Relaxed structures from a DFT study of Se on C's site at the coherent twin boundary on (111) in C (Fd-3m)

They can include metastable forms and reference structures, such as a clean host or a free molecule. Learned potentials proposed many of the starting structures, and made any amorphous part.

A guest at one site (C431Se), relaxed in r2SCAN:
432
Lattice="7.5515 -4.3599 0 0 8.7197 0 0 0 37.0507" pbc="T T T"
C 3.769 -2.176 1.493
C 6.291 -2.181 1.504
C 0.001 -0.001 1.516
C 2.519 0.002 1.504
C 5.035 -0.001 1.501
C 1.262 2.179 1.504
C 3.784 2.184 1.493
C 6.296 2.177 1.504
C 0.001 4.35 1.493
C 2.518 4.359 1.501
C 5.034 4.362 1.504
C 1.258 6.537 1.504
C 5.02 -2.898 2.003
C 1.259 -0.727 2.028
C 3.774 -0.724 2.014
C 6.292 -0.731 2.014
C 0.001 1.452 2.028
C 2.534 1.462 2.003
C 5.039 1.453 2.014
C 1.261 3.628 2.014
C 3.779 3.636 2.014
C 6.294 3.633 2.028
C 0.001 5.795 2.003
C 2.514 5.813 2.014
C 4.996 -2.884 3.528
C 2.557 1.475 3.528
C 0.001 5.767 3.528
C 1.267 -0.732 3.582
C 3.775 -0.719 3.556
C 6.288 -0.733 3.556
C 0.001 1.461 3.582
C 5.043 1.45 3.556
C 1.265 3.627 3.556
C 3.779 3.641 3.556
C 6.287 3.628 3.583
C 2.51 5.81 3.556
C 6.231 -3.597 4.06
C 2.52 -1.455 4.078
C 5.019 -1.442 4.067
C 3.795 0.734 4.067
C 6.292 0.706 4.067
C 1.323 0.762 4.06
C 0.001 2.909 4.078
C 2.534 2.918 4.067
C 5.033 2.905 4.078
C 1.262 5.066 4.067
C 3.759 5.094 4.067
C 0.001 7.193 4.06
C 5.997 -3.462 5.59
C 2.516 -1.453 5.619
C 5 -1.413 5.621
C 3.829 0.736 5.621
C 6.277 0.675 5.621
C 1.555 0.897 5.59
C 0.001 2.904 5.619
C 2.553 2.946 5.621
C 5.037 2.907 5.619
C 1.277 5.035 5.621
C 3.724 5.096 5.621
C 0.001 6.923 5.59
Se 0 -0.001 5.871
C 3.756 -2.168 6.138
C 6.226 -2.124 6.143
C 2.601 0.03 6.143
C 5.035 -0.001 6.134
C 6.279 2.092 6.143
C 1.327 2.235 6.143
C 3.798 2.191 6.138
C 0.001 4.335 6.138
C 2.518 4.359 6.134
C 4.952 4.39 6.143
C 1.274 6.452 6.143
C 3.767 -2.175 7.684
C 6.277 -2.172 7.686
C 2.533 0.009 7.686
C 5.035 -0.001 7.684
C 1.276 2.188 7.686
C 3.786 2.185 7.684
C 6.295 2.161 7.686
C 0.001 4.348 7.684
C 2.518 4.359 7.684
C 5.02 4.369 7.686
C 1.259 6.521 7.686
C 0.001 -0.001 7.774
C 5.027 -2.902 8.205
C 1.27 -0.734 8.207
C 3.779 -0.725 8.206
C 6.291 -0.727 8.207
C 5.036 1.45 8.207
C 0.001 1.465 8.207
C 2.526 1.457 8.205
C 1.262 3.633 8.206
C 3.775 3.635 8.207
C 6.283 3.626 8.207
C 0.001 5.803 8.205
C 2.517 5.81 8.207
C 5.033 -2.906 9.771
C 1.267 -0.732 9.775
C 3.778 -0.727 9.771
C 6.293 -0.726 9.771
C 0.001 1.462 9.775
C 2.52 1.454 9.771
C 5.034 1.451 9.771
C 1.26 3.634 9.771
C 3.775 3.633 9.771
C 6.286 3.628 9.775
C 0.001 5.81 9.771
C 2.519 5.811 9.771
C 3.776 -2.18 10.289
C 6.292 -2.178 10.289
C 0.001 -0.001 10.286
C 2.521 -0.001 10.289
C 5.035 -0.001 10.289
C 1.261 2.182 10.289
C 3.777 2.179 10.289
C 6.292 2.177 10.289
C 0.001 4.359 10.289
C 2.518 4.359 10.289
C 5.032 4.359 10.289
C 1.261 6.537 10.289
C 3.776 -2.18 11.828
C 6.293 -2.18 11.828
C 0.001 -0.001 11.826
C 2.519 0 11.828
C 5.035 -0.001 11.828
C 1.26 2.18 11.828
C 3.777 2.179 11.828
C 6.294 2.178 11.828
C 0.001 4.359 11.828
C 2.518 4.359 11.828
C 5.034 4.36 11.828
C 1.26 6.538 11.828
C 6.293 -3.634 12.34
C 2.518 -1.454 12.341
C 5.035 -1.454 12.342
C 1.26 0.726 12.34
C 3.777 0.726 12.342
C 6.294 0.726 12.342
C 0.001 2.906 12.341
C 2.518 2.906 12.342
C 5.035 2.906 12.341
C 1.259 5.085 12.342
C 3.776 5.086 12.342
C 0.001 7.265 12.34
C 6.294 -3.634 13.881
C 2.518 -1.454 13.881
C 5.035 -1.454 13.882
C 1.259 0.726 13.881
C 3.777 0.726 13.882
C 6.294 0.726 13.882
C 0.001 2.906 13.881
C 2.518 2.906 13.882
C 5.035 2.906 13.881
C 1.259 5.086 13.882
C 3.776 5.086 13.882
C 0.001 7.266 13.881
C 5.035 -2.907 14.395
C 1.259 -0.727 14.394
C 3.777 -0.727 14.395
C 6.294 -0.727 14.395
C 0.001 1.453 14.394
C 2.518 1.453 14.395
C 5.035 1.453 14.395
C 1.259 3.632 14.395
C 3.777 3.633 14.395
C 6.294 3.633 14.394
C 0.001 5.812 14.395
C 2.518 5.812 14.395
C 5.035 -2.907 15.935
C 1.259 -0.727 15.935
C 3.777 -0.727 15.935
C 6.294 -0.727 15.935
C 0.001 1.453 15.935
C 2.518 1.453 15.935
C 5.035 1.453 15.935
C 1.259 3.633 15.935
C 3.777 3.633 15.935
C 6.294 3.633 15.935
C 0.001 5.813 15.935
C 2.518 5.813 15.935
C 3.777 -2.181 16.448
C 6.294 -2.181 16.448
C 0.001 -0.001 16.448
C 2.518 -0.001 16.448
C 5.035 -0.001 16.448
C 1.259 2.179 16.448
C 3.777 2.179 16.448
C 6.294 2.179 16.448
C 0.001 4.359 16.448
C 2.518 4.359 16.448
C 5.035 4.359 16.448
C 1.259 6.539 16.448
C 3.777 -2.181 17.988
C 6.294 -2.181 17.988
C 0.001 -0.001 17.988
C 2.518 -0.001 17.988
C 5.035 -0.001 17.988
C 1.259 2.179 17.988
C 3.777 2.179 17.988
C 6.294 2.179 17.988
C 0.001 4.359 17.988
C 2.518 4.359 17.988
C 5.035 4.359 17.988
C 1.259 6.539 17.988
C 6.294 -3.634 18.502
C 2.518 -1.454 18.502
C 5.035 -1.454 18.502
C 1.259 0.726 18.502
C 3.777 0.726 18.502
C 6.294 0.726 18.502
C 0.001 2.906 18.502
C 2.518 2.906 18.502
C 5.035 2.906 18.502
C 1.259 5.086 18.502
C 3.777 5.086 18.502
C 0.001 7.266 18.502
C 6.294 -3.634 20.042
C 2.518 -1.454 20.042
C 5.035 -1.454 20.042
C 1.259 0.726 20.042
C 3.777 0.726 20.042
C 6.294 0.726 20.042
C 0.001 2.906 20.042
C 2.518 2.906 20.042
C 5.035 2.906 20.042
C 1.259 5.086 20.042
C 3.777 5.086 20.042
C 0.001 7.266 20.042
C 5.035 -2.907 20.555
C 1.259 -0.727 20.555
C 3.777 -0.727 20.555
C 6.294 -0.727 20.555
C 0.001 1.453 20.555
C 2.518 1.453 20.555
C 5.035 1.453 20.555
C 1.259 3.633 20.555
C 3.777 3.633 20.555
C 6.294 3.633 20.555
C 0.001 5.812 20.555
C 2.518 5.812 20.555
C 5.035 -2.907 22.095
C 1.259 -0.727 22.095
C 3.777 -0.727 22.095
C 6.294 -0.727 22.095
C 0.001 1.453 22.095
C 2.518 1.453 22.095
C 5.035 1.453 22.095
C 1.259 3.633 22.095
C 3.777 3.633 22.095
C 6.294 3.633 22.095
C 0.001 5.812 22.095
C 2.518 5.812 22.095
C 3.777 -2.181 22.609
C 6.294 -2.181 22.609
C 0.001 -0.001 22.609
C 2.518 -0.001 22.609
C 5.035 -0.001 22.609
C 1.259 2.179 22.609
C 3.777 2.179 22.609
C 6.294 2.179 22.609
C 0.001 4.359 22.609
C 2.518 4.359 22.609
C 5.035 4.359 22.609
C 1.259 6.539 22.609
C 3.777 -2.181 24.149
C 6.294 -2.181 24.149
C 0.001 -0.001 24.149
C 2.518 -0.001 24.149
C 5.035 -0.001 24.149
C 1.259 2.179 24.149
C 3.777 2.179 24.149
C 6.294 2.179 24.149
C 0.001 4.359 24.149
C 2.518 4.359 24.149
C 5.035 4.359 24.149
C 1.259 6.539 24.149
C 6.294 -3.634 24.662
C 2.518 -1.454 24.662
C 5.035 -1.454 24.662
C 1.259 0.726 24.662
C 3.777 0.726 24.662
C 6.294 0.726 24.662
C 0.001 2.906 24.662
C 2.518 2.906 24.662
C 5.035 2.906 24.662
C 1.259 5.086 24.662
C 3.777 5.086 24.662
C 0.001 7.266 24.662
C 6.294 -3.634 26.201
C 2.518 -1.454 26.201
C 5.035 -1.454 26.201
C 1.259 0.726 26.201
C 3.777 0.726 26.201
C 6.294 0.726 26.201
C 0.001 2.906 26.201
C 2.518 2.906 26.201
C 5.035 2.906 26.201
C 1.259 5.086 26.201
C 3.777 5.086 26.201
C 0.001 7.266 26.201
C 5.035 -2.907 26.718
C 1.259 -0.727 26.718
C 3.777 -0.727 26.718
C 6.294 -0.727 26.718
C 0.001 1.453 26.718
C 2.518 1.453 26.718
C 5.035 1.453 26.718
C 1.259 3.633 26.718
C 3.777 3.633 26.718
C 6.294 3.633 26.718
C 0.001 5.812 26.718
C 2.518 5.812 26.718
C 5.035 -2.907 28.282
C 1.259 -0.727 28.282
C 3.777 -0.727 28.282
C 6.294 -0.727 28.282
C 0.001 1.453 28.282
C 2.518 1.453 28.282
C 5.035 1.453 28.282
C 1.259 3.633 28.282
C 3.777 3.633 28.282
C 6.294 3.633 28.282
C 0.001 5.812 28.282
C 2.518 5.812 28.282
C 6.294 -3.634 28.799
C 2.518 -1.454 28.799
C 5.035 -1.454 28.799
C 1.259 0.726 28.799
C 3.777 0.726 28.799
C 6.294 0.726 28.799
C 0.001 2.906 28.799
C 2.518 2.906 28.799
C 5.035 2.906 28.799
C 1.259 5.086 28.799
C 3.777 5.086 28.799
C 0.001 7.266 28.799
C 6.294 -3.634 30.338
C 2.518 -1.454 30.338
C 5.035 -1.454 30.338
C 1.259 0.726 30.338
C 3.777 0.726 30.338
C 6.294 0.726 30.338
C 0.001 2.906 30.338
C 2.518 2.906 30.338
C 5.035 2.906 30.338
C 1.259 5.086 30.338
C 3.777 5.086 30.338
C 0.001 7.266 30.338
C 3.777 -2.181 30.851
C 6.294 -2.181 30.851
C 0.001 -0.001 30.851
C 2.518 -0.001 30.851
C 5.035 -0.001 30.851
C 1.259 2.179 30.851
C 3.777 2.179 30.851
C 6.294 2.179 30.851
C 0.001 4.359 30.851
C 2.518 4.359 30.851
C 5.035 4.359 30.851
C 1.259 6.539 30.851
C 3.777 -2.181 32.392
C 6.294 -2.181 32.391
C 0.001 -0.001 32.391
C 2.518 -0.001 32.391
C 5.035 -0.001 32.391
C 1.259 2.179 32.391
C 3.777 2.179 32.392
C 6.294 2.179 32.391
C 0.001 4.359 32.392
C 2.518 4.359 32.391
C 5.035 4.359 32.391
C 1.259 6.539 32.391
C 5.035 -2.907 32.905
C 1.259 -0.727 32.905
C 3.777 -0.727 32.905
C 6.294 -0.727 32.905
C 0.001 1.452 32.905
C 2.518 1.453 32.905
C 5.035 1.453 32.905
C 1.259 3.633 32.905
C 3.777 3.633 32.905
C 6.294 3.633 32.905
C 0.001 5.813 32.905
C 2.518 5.812 32.905
C 5.036 -2.907 34.446
C 1.259 -0.727 34.445
C 3.776 -0.727 34.445
C 6.294 -0.728 34.445
C 0.001 1.452 34.445
C 2.518 1.452 34.446
C 5.035 1.453 34.445
C 1.259 3.632 34.445
C 3.777 3.633 34.445
C 6.294 3.633 34.445
C 0.001 5.813 34.446
C 2.518 5.813 34.445
C 6.294 -3.634 34.959
C 2.517 -1.453 34.957
C 5.035 -1.454 34.958
C 1.259 0.726 34.959
C 3.777 0.726 34.958
C 6.294 0.726 34.958
C 0.001 2.905 34.957
C 2.518 2.906 34.958
C 5.036 2.907 34.957
C 1.26 5.086 34.958
C 3.777 5.086 34.958
C 0.001 7.266 34.959
C 6.294 -3.634 36.501
C 2.516 -1.453 36.496
C 5.035 -1.454 36.498
C 1.259 0.726 36.501
C 3.777 0.726 36.498
C 6.294 0.725 36.498
C 0.001 2.904 36.496
C 2.519 2.906 36.498
C 5.037 2.907 36.496
C 1.259 5.085 36.498
C 3.776 5.086 36.498
C 0.001 7.267 36.501
C 3.772 -2.178 37.008
C 6.294 -2.182 37.013
C 0.001 -0.001 37.019
C 2.517 -0.001 37.013
C 5.035 -0.001 37.012
C 1.259 2.178 37.013
C 3.781 2.182 37.008
C 6.294 2.18 37.013
C 0.001 4.354 37.008
C 2.518 4.359 37.012
C 5.036 4.359 37.013
C 1.259 6.54 37.013

A guest at one site (C431Se), relaxed in r2SCAN:
432
Lattice="7.5515 -4.3599 0 0 8.7197 0 0 0 37.0507" pbc="T T T"
C 3.776 -2.181 1.501
C 6.29 -2.178 1.498
C 2.52 -0.002 1.505
C 5.035 0 1.501
C 1.259 2.182 1.505
C 3.78 2.181 1.498
C 6.293 2.179 1.501
C 0 4.36 1.501
C 2.518 4.36 1.501
C 5.034 4.359 1.501
C 7.55 4.358 1.505
C 1.259 6.535 1.498
C 7.543 -2.902 2.013
C 3.779 -0.729 2.016
C 6.293 -0.726 2.014
C 2.526 1.458 2.013
C 5.036 1.453 2.014
C 1.259 3.636 2.016
C 3.777 3.634 2.014
C 6.29 3.631 2.016
C -0.001 5.812 2.014
C 2.518 5.811 2.014
C 5.033 5.812 2.014
C 1.259 7.983 2.013
C 7.54 -2.9 3.555
C 3.785 -0.732 3.558
C 6.294 -0.725 3.556
C 2.529 1.46 3.555
C 5.036 1.451 3.556
C 7.549 1.452 3.556
C 1.259 3.643 3.558
C 3.775 3.635 3.556
C 6.284 3.628 3.558
C 2.52 5.812 3.556
C 5.033 5.811 3.556
C 1.259 7.979 3.555
C 1.259 0.726 3.98
C 2.534 -1.462 4.073
C 5.044 -1.459 4.074
C 3.792 0.716 4.074
C 6.293 0.726 4.074
C 0.001 2.925 4.074
C 2.516 2.925 4.074
C 5.025 2.9 4.074
C 7.535 2.898 4.074
C 1.259 5.097 4.074
C 3.776 5.086 4.074
C 6.277 5.076 4.074
C 5.056 -1.466 5.622
C 7.537 -1.366 5.617
C 3.859 0.695 5.617
C 6.293 0.726 5.625
C 7.484 2.85 5.617
C 5.013 2.894 5.622
C 2.532 2.993 5.617
C 1.259 5.111 5.622
C 3.776 5.086 5.625
C 6.21 5.055 5.617
C 2.586 7.209 5.617
Se 1.259 0.726 5.884
C 6.295 -2.181 6.141
C 5.087 -0.011 6.139
C 7.534 0.051 6.139
C 6.258 2.139 6.139
C 3.774 2.178 6.141
C 4.982 4.349 6.139
C 2.535 4.41 6.139
C 1.259 6.541 6.141
C 3.812 6.498 6.139
C 2.815 -0.173 6.17
C 1.258 2.523 6.17
C 7.256 4.189 6.17
C 6.291 -2.179 7.681
C 2.582 -0.038 7.697
C 5.053 -0.009 7.692
C 7.549 0.02 7.692
C 3.778 2.18 7.681
C 6.277 2.167 7.692
C 1.259 2.254 7.697
C 7.488 4.322 7.697
C 2.52 4.38 7.692
C 5.016 4.351 7.692
C 1.259 6.537 7.681
C 3.792 6.527 7.692
C 7.544 -2.903 8.179
C 3.816 -0.751 8.234
C 6.302 -0.724 8.206
C 5.033 1.443 8.206
C 2.525 1.457 8.179
C 7.544 1.459 8.206
C 3.767 3.636 8.206
C 6.253 3.609 8.234
C 1.259 3.68 8.234
C 2.525 5.819 8.206
C 5.036 5.803 8.206
C 1.259 7.984 8.179
C 3.791 -0.736 9.782
C 6.298 -0.727 9.772
C 5.033 1.449 9.772
C -0.001 1.453 9.758
C 2.518 1.453 9.758
C 7.549 1.457 9.772
C 1.259 3.65 9.782
C 3.771 3.633 9.772
C 6.278 3.624 9.782
C 2.52 5.816 9.772
C 5.036 5.808 9.772
C 1.259 7.992 9.758
C 6.295 -2.182 10.284
C 2.519 -0.002 10.278
C 5.039 -0.003 10.295
C 1.259 2.182 10.278
C 3.774 2.178 10.284
C 6.289 2.176 10.295
C 0 4.364 10.295
C 2.518 4.364 10.295
C 5.03 4.357 10.295
C 7.55 4.358 10.278
C 1.259 6.542 10.284
C 3.78 6.536 10.295
C 6.295 -2.181 11.825
C 0.001 0 11.822
C 2.517 0 11.822
C 5.037 -0.001 11.83
C 7.551 0.002 11.83
C 1.259 2.179 11.822
C 3.774 2.178 11.825
C 6.292 2.177 11.83
C 2.518 4.361 11.83
C 5.032 4.359 11.83
C 1.259 6.541 11.825
C 3.777 6.537 11.83
C 6.294 -3.634 12.339
C 2.517 -1.453 12.339
C 5.036 -1.455 12.342
C 1.259 0.726 12.336
C 3.775 0.726 12.339
C 6.293 0.726 12.346
C 0.001 2.906 12.339
C 2.517 2.906 12.339
C 5.033 2.905 12.342
C 1.259 5.088 12.342
C 3.776 5.086 12.346
C 0 7.266 12.339
C 6.294 -3.634 13.88
C 2.517 -1.453 13.88
C 5.035 -1.454 13.881
C 1.259 0.726 13.879
C 3.775 0.726 13.88
C 6.293 0.726 13.883
C 0.001 2.906 13.88
C 2.517 2.906 13.88
C 5.034 2.906 13.881
C 1.259 5.087 13.881
C 3.776 5.086 13.883
C 0 7.267 13.88
C 5.035 -2.907 14.395
C 1.259 -0.727 14.393
C 3.776 -0.727 14.393
C 6.294 -0.728 14.395
C 0.001 1.453 14.393
C 2.517 1.453 14.393
C 5.034 1.453 14.395
C 1.259 3.633 14.393
C 3.775 3.632 14.395
C 6.293 3.633 14.393
C 0 5.813 14.395
C 2.517 5.813 14.395
C 5.035 -2.907 15.934
C 1.259 -0.727 15.934
C 3.776 -0.727 15.934
C 6.293 -0.727 15.934
C 0 1.453 15.934
C 2.517 1.453 15.934
C 5.034 1.453 15.934
C 1.259 3.633 15.934
C 3.776 3.632 15.934
C 6.293 3.633 15.934
C 0 5.813 15.934
C 2.517 5.813 15.934
C 3.776 -2.18 16.447
C 6.293 -2.181 16.448
C 0 -0.001 16.447
C 2.517 -0.001 16.447
C 5.035 -0.001 16.447
C 1.259 2.179 16.447
C 3.776 2.179 16.448
C 6.293 2.179 16.447
C 0 4.359 16.447
C 2.517 4.359 16.447
C 5.035 4.359 16.447
C 1.259 6.54 16.448
C 3.776 -2.18 17.988
C 6.293 -2.181 17.988
C 0 -0.001 17.987
C 2.517 -0.001 17.987
C 5.035 -0.001 17.988
C 1.259 2.179 17.987
C 3.776 2.179 17.988
C 6.293 2.179 17.988
C 0 4.359 17.988
C 2.517 4.359 17.988
C 5.035 4.359 17.988
C 1.259 6.539 17.988
C 6.293 -3.634 18.501
C 2.517 -1.454 18.501
C 5.035 -1.454 18.501
C 1.259 0.726 18.501
C 3.776 0.726 18.501
C 6.293 0.726 18.501
C 0 2.906 18.501
C 2.517 2.906 18.501
C 5.034 2.906 18.501
C 1.259 5.086 18.501
C 3.776 5.086 18.501
C 0 7.266 18.501
C 6.293 -3.634 20.041
C 2.517 -1.454 20.041
C 5.035 -1.454 20.041
C 1.259 0.726 20.041
C 3.776 0.726 20.041
C 6.293 0.726 20.041
C 0 2.906 20.041
C 2.517 2.906 20.041
C 5.035 2.906 20.041
C 1.259 5.086 20.041
C 3.776 5.086 20.041
C 0 7.266 20.041
C 5.035 -2.907 20.554
C 1.259 -0.727 20.554
C 3.776 -0.727 20.554
C 6.293 -0.727 20.554
C 0 1.453 20.554
C 2.517 1.453 20.554
C 5.035 1.453 20.554
C 1.259 3.633 20.554
C 3.776 3.633 20.554
C 6.293 3.633 20.554
C 0 5.813 20.554
C 2.517 5.813 20.554
C 5.035 -2.907 22.095
C 1.259 -0.727 22.095
C 3.776 -0.727 22.095
C 6.293 -0.727 22.095
C 0 1.453 22.095
C 2.517 1.453 22.095
C 5.035 1.453 22.095
C 1.259 3.633 22.095
C 3.776 3.633 22.095
C 6.293 3.633 22.095
C 0 5.813 22.095
C 2.517 5.813 22.095
C 3.776 -2.18 22.608
C 6.293 -2.18 22.608
C 0 -0.001 22.608
C 2.517 -0.001 22.608
C 5.035 -0.001 22.608
C 1.259 2.179 22.608
C 3.776 2.179 22.608
C 6.293 2.179 22.608
C 0 4.359 22.608
C 2.517 4.359 22.608
C 5.035 4.359 22.608
C 1.259 6.539 22.608
C 3.776 -2.18 24.148
C 6.293 -2.18 24.148
C 0 -0.001 24.148
C 2.517 -0.001 24.148
C 5.035 -0.001 24.148
C 1.259 2.179 24.148
C 3.776 2.179 24.148
C 6.293 2.179 24.148
C 0 4.359 24.148
C 2.517 4.359 24.148
C 5.035 4.359 24.148
C 1.259 6.539 24.148
C 6.293 -3.634 24.662
C 2.517 -1.454 24.662
C 5.035 -1.454 24.662
C 1.259 0.726 24.662
C 3.776 0.726 24.662
C 6.293 0.726 24.662
C 0 2.906 24.662
C 2.517 2.906 24.662
C 5.035 2.906 24.662
C 1.259 5.086 24.662
C 3.776 5.086 24.662
C 0 7.266 24.662
C 6.293 -3.634 26.2
C 2.517 -1.454 26.2
C 5.035 -1.454 26.2
C 1.259 0.726 26.2
C 3.776 0.726 26.2
C 6.293 0.726 26.2
C 0 2.906 26.2
C 2.517 2.906 26.2
C 5.035 2.906 26.2
C 1.259 5.086 26.2
C 3.776 5.086 26.2
C 0 7.266 26.2
C 5.035 -2.907 26.717
C 1.259 -0.727 26.717
C 3.776 -0.727 26.717
C 6.293 -0.727 26.717
C 0 1.453 26.717
C 2.517 1.453 26.717
C 5.035 1.453 26.717
C 1.259 3.633 26.717
C 3.776 3.633 26.717
C 6.293 3.633 26.717
C 0 5.813 26.717
C 2.517 5.813 26.717
C 5.035 -2.907 28.282
C 1.259 -0.727 28.282
C 3.776 -0.727 28.282
C 6.293 -0.727 28.282
C 0 1.453 28.282
C 2.517 1.453 28.282
C 5.035 1.453 28.282
C 1.259 3.633 28.282
C 3.776 3.633 28.282
C 6.293 3.633 28.282
C 0 5.813 28.282
C 2.517 5.813 28.282
C 6.293 -3.634 28.799
C 2.517 -1.454 28.799
C 5.035 -1.454 28.799
C 1.259 0.726 28.798
C 3.776 0.726 28.799
C 6.293 0.726 28.798
C 0 2.906 28.799
C 2.517 2.906 28.798
C 5.035 2.906 28.799
C 1.259 5.086 28.799
C 3.776 5.086 28.798
C 0 7.266 28.799
C 6.293 -3.634 30.337
C 2.517 -1.454 30.337
C 5.035 -1.454 30.337
C 1.259 0.726 30.337
C 3.776 0.726 30.337
C 6.293 0.726 30.337
C 0 2.906 30.337
C 2.517 2.906 30.337
C 5.035 2.906 30.337
C 1.259 5.086 30.337
C 3.776 5.086 30.337
C 0 7.266 30.337
C 3.776 -2.18 30.851
C 6.293 -2.18 30.851
C 0 0 30.851
C 2.517 0 30.851
C 5.035 -0.001 30.851
C 1.259 2.179 30.851
C 3.776 2.179 30.851
C 6.293 2.179 30.851
C 0 4.359 30.851
C 2.517 4.359 30.851
C 5.035 4.359 30.851
C 1.259 6.539 30.851
C 3.776 -2.18 32.391
C 6.293 -2.18 32.391
C 0 0 32.391
C 2.517 0 32.391
C 5.035 -0.001 32.391
C 1.259 2.179 32.391
C 3.776 2.179 32.391
C 6.293 2.179 32.391
C 0 4.359 32.391
C 2.517 4.359 32.391
C 5.035 4.359 32.391
C 1.259 6.539 32.391
C 5.035 -2.907 32.904
C 1.259 -0.727 32.904
C 3.776 -0.727 32.904
C 6.293 -0.727 32.904
C 0 1.453 32.904
C 2.517 1.453 32.904
C 5.035 1.453 32.904
C 1.259 3.633 32.904
C 3.776 3.633 32.904
C 6.293 3.633 32.904
C 0 5.813 32.904
C 2.517 5.813 32.904
C 5.035 -2.907 34.444
C 1.259 -0.727 34.445
C 3.776 -0.727 34.444
C 6.293 -0.727 34.444
C 0 1.453 34.445
C 2.517 1.453 34.445
C 5.035 1.453 34.444
C 1.259 3.633 34.444
C 3.776 3.633 34.444
C 6.293 3.633 34.444
C 0 5.813 34.444
C 2.517 5.813 34.444
C 6.293 -3.634 34.958
C 2.517 -1.454 34.958
C 5.034 -1.454 34.957
C 1.259 0.726 34.959
C 3.776 0.726 34.958
C 6.293 0.726 34.958
C 0 2.906 34.958
C 2.517 2.906 34.958
C 5.035 2.906 34.957
C 1.259 5.086 34.957
C 3.776 5.086 34.958
C 0 7.266 34.958
C 6.293 -3.634 36.498
C 2.517 -1.454 36.498
C 5.034 -1.453 36.497
C 1.259 0.726 36.501
C 3.776 0.726 36.498
C 6.293 0.726 36.498
C 0 2.906 36.498
C 2.518 2.906 36.498
C 5.035 2.906 36.497
C 1.259 5.085 36.497
C 3.776 5.086 36.498
C 0 7.266 36.498
C 3.776 -2.181 37.011
C 6.292 -2.18 37.01
C 0 -0.001 37.013
C 2.518 -0.001 37.013
C 5.035 0 37.011
C 1.259 2.18 37.013
C 3.777 2.18 37.01
C 6.293 2.179 37.011
C 0 4.359 37.011
C 2.518 4.359 37.011
C 5.035 4.359 37.011
C 1.259 6.538 37.01
